Relaxed surfaces of SbB3N3 (P-3)

Miller indices refer to the conventional cell with roughly a = 4.3 Å, c = 12.0 Å. A slab's termination, or an adsorbate's site, needn't be the most stable one. Unless it was free, the lattice is the bulk crystal's, which may come from another functional.

A (0001) slab (6 B, 6 N and 2 Sb atoms), relaxed in r2SCAN+rVV10:
14
Lattice="4.3179 0 0 -2.1589 3.7394 0 0 0 22.9917" pbc="T T F"
B 1.439 0 7.134
N 2.879 0 7.131
B -0.72 1.247 7.134
N 0.72 1.246 7.131
N -1.44 2.493 7.131
B 1.439 2.493 7.134
Sb 0 2.493 10.729
Sb 2.159 1.246 12.262
N 1.439 0 15.86
B 2.878 0 15.858
N -0.719 1.246 15.86
B 0.72 1.246 15.858
B -1.439 2.493 15.858
N 1.439 2.493 15.86
